Relaxed structures from a DFT study of SiCl3F adsorbed on Ru/Si-terminated CsCl-type RuSi(110)

They can include metastable forms and reference structures, such as a clean host or a free molecule. Learned potentials proposed many of the starting structures, and made any amorphous part.

A slab (Cl3FRu32Si33), relaxed in rev-vdW-DF2 with the first 32 atoms held:
69
Lattice="10.1525 0 0 -3.3842 9.5719 0 0 0 25" pbc="T T F"
Ru 0.846 1.196 6
Si 3.384 1.196 6
Ru 5.922 1.196 6
Si 8.46 1.196 6
Si 0 3.59 6
Ru 2.538 3.59 6
Si 5.076 3.59 6
Ru 7.614 3.59 6
Ru -0.846 5.982 6
Si 1.692 5.982 6
Ru 4.23 5.982 6
Si 6.768 5.982 6
Si -1.692 8.375 6
Ru 0.846 8.375 6
Si 3.384 8.375 6
Ru 5.922 8.375 6
Si 0 0 8.072
Ru 2.538 0 8.072
Si 5.076 0 8.072
Ru 7.614 0 8.072
Ru -0.846 2.393 8.072
Si 1.692 2.393 8.072
Ru 4.23 2.393 8.072
Si 6.768 2.393 8.072
Si -1.692 4.786 8.072
Ru 0.846 4.786 8.072
Si 3.384 4.786 8.072
Ru 5.922 4.786 8.072
Ru -2.538 7.179 8.072
Si 0 7.179 8.072
Ru 2.538 7.179 8.072
Si 5.076 7.179 8.072
Ru 0.848 1.194 10.09
Ru 5.928 1.191 10.096
Ru 2.541 3.589 10.09
Ru 7.611 3.59 10.089
Ru -0.848 5.985 10.089
Ru 4.225 5.988 10.096
Ru 0.853 8.372 10.097
Ru 5.916 8.379 10.096
Si 3.383 1.197 10.184
Si 8.461 1.196 10.184
Si 0 3.589 10.176
Si 5.076 3.59 10.183
Si 1.692 5.982 10.184
Si 6.77 5.981 10.184
Si -1.692 8.376 10.183
Si 3.384 8.376 10.191
Ru 7.618 0.004 12.143
Ru -0.842 2.399 12.121
Ru 4.234 2.391 12.127
Ru 0.841 4.78 12.121
Ru 5.918 4.787 12.126
Ru 2.535 7.174 12.143
Ru 7.612 7.182 12.126
Ru -0.843 9.569 12.127
Si 5.082 7.175 12.243
Si 0.013 0.01 12.266
Si 5.071 0.003 12.251
Si 1.695 2.391 12.282
Si 6.774 2.409 12.26
Si 3.379 4.77 12.265
Si 8.458 4.788 12.282
Si -0.013 7.169 12.26
Cl 7.626 0.234 15.481
Cl 2.33 7.069 15.477
F 5.264 7.056 15.757
Si 4.019 7.924 16.222
Cl 3.97 7.955 18.247

A slab (Cl3FRu32Si33), relaxed in rev-vdW-DF2 with the first 32 atoms held:
69
Lattice="10.1525 0 0 -3.3842 9.5719 0 0 0 25" pbc="T T F"
Ru 0.846 1.196 6
Si 3.384 1.196 6
Ru 5.922 1.196 6
Si 8.46 1.196 6
Si 0 3.59 6
Ru 2.538 3.59 6
Si 5.076 3.59 6
Ru 7.614 3.59 6
Ru -0.846 5.982 6
Si 1.692 5.982 6
Ru 4.23 5.982 6
Si 6.768 5.982 6
Si -1.692 8.375 6
Ru 0.846 8.375 6
Si 3.384 8.375 6
Ru 5.922 8.375 6
Si 0 0 8.072
Ru 2.538 0 8.072
Si 5.076 0 8.072
Ru 7.614 0 8.072
Ru -0.846 2.393 8.072
Si 1.692 2.393 8.072
Ru 4.23 2.393 8.072
Si 6.768 2.393 8.072
Si -1.692 4.786 8.072
Ru 0.846 4.786 8.072
Si 3.384 4.786 8.072
Ru 5.922 4.786 8.072
Ru -2.538 7.179 8.072
Si 0 7.179 8.072
Ru 2.538 7.179 8.072
Si 5.076 7.179 8.072
Ru 0.853 1.193 10.096
Ru 5.916 1.2 10.097
Ru 2.544 3.584 10.096
Ru 7.616 3.587 10.089
Ru -0.843 5.982 10.09
Ru 4.227 5.983 10.09
Ru 0.84 8.381 10.097
Ru 5.921 8.378 10.09
Si 3.385 1.196 10.191
Si 8.461 1.196 10.183
Si -0.001 3.591 10.183
Si 5.076 3.59 10.184
Si 1.693 5.983 10.183
Si 6.768 5.983 10.176
Si -1.692 8.376 10.184
Si 3.385 8.375 10.185
Ru 7.612 0.003 12.127
Ru -0.843 2.389 12.126
Ru 4.233 2.398 12.144
Ru 0.851 4.785 12.126
Ru 5.928 4.792 12.121
Ru 2.535 7.181 12.127
Ru 7.61 7.173 12.122
Ru -0.85 9.568 12.143
Si 1.688 2.396 12.239
Si 6.782 2.404 12.26
Si -1.689 4.784 12.281
Si 3.39 4.802 12.267
Si -0.005 7.163 12.261
Si 5.073 7.181 12.282
Si 1.697 9.568 12.252
Si 6.756 9.561 12.267
Cl 4.472 2.494 15.482
Cl -0.849 9.348 15.49
Cl 1.185 2.789 15.98
Si 2.815 1.628 16.287
F 3.046 1.467 17.849

A slab (Cl3FRu32Si33), relaxed in rev-vdW-DF2 with the first 32 atoms held:
69
Lattice="10.1525 0 0 -3.3842 9.5719 0 0 0 25" pbc="T T F"
Ru 0.846 1.196 6
Si 3.384 1.196 6
Ru 5.922 1.196 6
Si 8.46 1.196 6
Si 0 3.59 6
Ru 2.538 3.59 6
Si 5.076 3.59 6
Ru 7.614 3.59 6
Ru -0.846 5.982 6
Si 1.692 5.982 6
Ru 4.23 5.982 6
Si 6.768 5.982 6
Si -1.692 8.375 6
Ru 0.846 8.375 6
Si 3.384 8.375 6
Ru 5.922 8.375 6
Si 0 0 8.072
Ru 2.538 0 8.072
Si 5.076 0 8.072
Ru 7.614 0 8.072
Ru -0.846 2.393 8.072
Si 1.692 2.393 8.072
Ru 4.23 2.393 8.072
Si 6.768 2.393 8.072
Si -1.692 4.786 8.072
Ru 0.846 4.786 8.072
Si 3.384 4.786 8.072
Ru 5.922 4.786 8.072
Ru -2.538 7.179 8.072
Si 0 7.179 8.072
Ru 2.538 7.179 8.072
Si 5.076 7.179 8.072
Ru 0.846 1.198 10.091
Ru 5.921 1.198 10.089
Ru 2.531 3.595 10.096
Ru 7.615 3.591 10.091
Ru -0.839 5.977 10.097
Ru 4.231 5.98 10.091
Ru 0.845 8.375 10.09
Ru 5.924 8.375 10.089
Si 3.386 1.196 10.183
Si 8.46 1.196 10.18
Si -0.001 3.59 10.187
Si 5.077 3.589 10.184
Si 1.692 5.982 10.187
Si 6.767 5.983 10.184
Si -1.693 8.376 10.183
Si 3.385 8.376 10.179
Ru 2.537 -0.001 12.126
Ru 4.227 2.396 12.125
Ru 9.302 2.386 12.126
Ru 0.847 4.786 12.146
Ru 5.923 4.784 12.128
Ru -2.535 7.178 12.126
Ru 2.542 7.184 12.124
Ru 4.229 9.571 12.123
Si 1.69 2.384 12.248
Si 5.077 0.004 12.279
Si 6.761 2.386 12.274
Si 3.393 4.793 12.264
Si 8.452 4.783 12.255
Si 0.005 7.192 12.258
Si 5.081 7.181 12.278
Si 6.765 9.565 12.278
F 9.057 2.763 15.488
Cl 0.844 4.985 15.462
Cl 1.638 1.789 16.006
Si 0.22 3.215 16.256
Cl -0.238 3.448 18.217

A slab (Cl3FRu32Si33), relaxed in rev-vdW-DF2 with the first 32 atoms held:
69
Lattice="10.1525 0 0 -3.3842 9.5719 0 0 0 25" pbc="T T F"
Ru 0.846 1.196 6
Si 3.384 1.196 6
Ru 5.922 1.196 6
Si 8.46 1.196 6
Si 0 3.59 6
Ru 2.538 3.59 6
Si 5.076 3.59 6
Ru 7.614 3.59 6
Ru -0.846 5.982 6
Si 1.692 5.982 6
Ru 4.23 5.982 6
Si 6.768 5.982 6
Si -1.692 8.375 6
Ru 0.846 8.375 6
Si 3.384 8.375 6
Ru 5.922 8.375 6
Si 0 0 8.072
Ru 2.538 0 8.072
Si 5.076 0 8.072
Ru 7.614 0 8.072
Ru -0.846 2.393 8.072
Si 1.692 2.393 8.072
Ru 4.23 2.393 8.072
Si 6.768 2.393 8.072
Si -1.692 4.786 8.072
Ru 0.846 4.786 8.072
Si 3.384 4.786 8.072
Ru 5.922 4.786 8.072
Ru -2.538 7.179 8.072
Si 0 7.179 8.072
Ru 2.538 7.179 8.072
Si 5.076 7.179 8.072
Ru 0.848 1.194 10.089
Ru 5.928 1.191 10.096
Ru 2.541 3.589 10.089
Ru 7.611 3.59 10.09
Ru -0.848 5.985 10.09
Ru 4.224 5.988 10.097
Ru 0.853 8.372 10.096
Ru 5.915 8.379 10.097
Si 3.382 1.198 10.183
Si 8.46 1.197 10.184
Si 0 3.59 10.176
Si 5.077 3.59 10.182
Si 1.692 5.982 10.184
Si 6.769 5.982 10.185
Si -1.692 8.375 10.183
Si 3.385 8.375 10.191
Ru 7.617 0.005 12.145
Ru -0.841 2.399 12.121
Ru 4.235 2.392 12.126
Ru 0.842 4.779 12.121
Ru 5.918 4.788 12.127
Ru 2.534 7.175 12.144
Ru 7.612 7.182 12.127
Ru -0.844 9.568 12.126
Si 5.071 0.003 12.237
Si 0.013 0.011 12.26
Si 1.695 2.391 12.281
Si 6.774 2.409 12.266
Si 3.379 4.77 12.261
Si 8.457 4.788 12.282
Si -0.013 7.168 12.267
Si 5.081 7.175 12.251
Cl 7.824 0.105 15.464
Cl 2.53 6.94 15.481
Cl 4.535 0.366 15.975
Si 2.795 8.794 16.276
F 3.035 8.638 17.837

A slab (Cl3FRu32Si33), relaxed in rev-vdW-DF2 with the first 32 atoms held:
69
Lattice="10.1525 0 0 -3.3842 9.5719 0 0 0 25" pbc="T T F"
Ru 0.846 1.196 6
Si 3.384 1.196 6
Ru 5.922 1.196 6
Si 8.46 1.196 6
Si 0 3.59 6
Ru 2.538 3.59 6
Si 5.076 3.59 6
Ru 7.614 3.59 6
Ru -0.846 5.982 6
Si 1.692 5.982 6
Ru 4.23 5.982 6
Si 6.768 5.982 6
Si -1.692 8.375 6
Ru 0.846 8.375 6
Si 3.384 8.375 6
Ru 5.922 8.375 6
Si 0 0 8.072
Ru 2.538 0 8.072
Si 5.076 0 8.072
Ru 7.614 0 8.072
Ru -0.846 2.393 8.072
Si 1.692 2.393 8.072
Ru 4.23 2.393 8.072
Si 6.768 2.393 8.072
Si -1.692 4.786 8.072
Ru 0.846 4.786 8.072
Si 3.384 4.786 8.072
Ru 5.922 4.786 8.072
Ru -2.538 7.179 8.072
Si 0 7.179 8.072
Ru 2.538 7.179 8.072
Si 5.076 7.179 8.072
Ru 0.852 1.191 10.097
Ru 5.924 1.194 10.09
Ru 2.535 3.59 10.089
Ru 7.617 3.589 10.09
Ru -0.852 5.987 10.096
Ru 4.228 5.985 10.09
Ru 0.839 8.379 10.096
Ru 5.929 8.372 10.097
Si 3.385 1.196 10.184
Si 8.46 1.197 10.185
Si -0.001 3.589 10.183
Si 5.076 3.589 10.176
Si 1.694 5.981 10.183
Si 6.769 5.982 10.184
Si -1.693 8.376 10.191
Si 3.384 8.376 10.183
Ru 2.542 0.004 12.144
Ru -0.842 2.391 12.127
Ru 4.234 2.4 12.121
Ru 0.841 4.787 12.126
Ru 5.917 4.78 12.121
Ru 2.536 7.183 12.126
Ru 7.612 7.174 12.144
Ru 4.233 9.569 12.127
Si 0.005 7.175 12.237
Si 5.089 0.011 12.266
Si 10.147 0.004 12.252
Si 1.698 2.409 12.26
Si 6.772 2.391 12.282
Si 3.381 4.788 12.281
Si 8.454 4.77 12.267
Si 5.063 7.168 12.261
Cl 2.562 0.235 15.471
Cl 7.401 7.083 15.477
Cl 0.536 6.8 15.973
Si -1.097 7.958 16.277
F -1.327 8.125 17.837
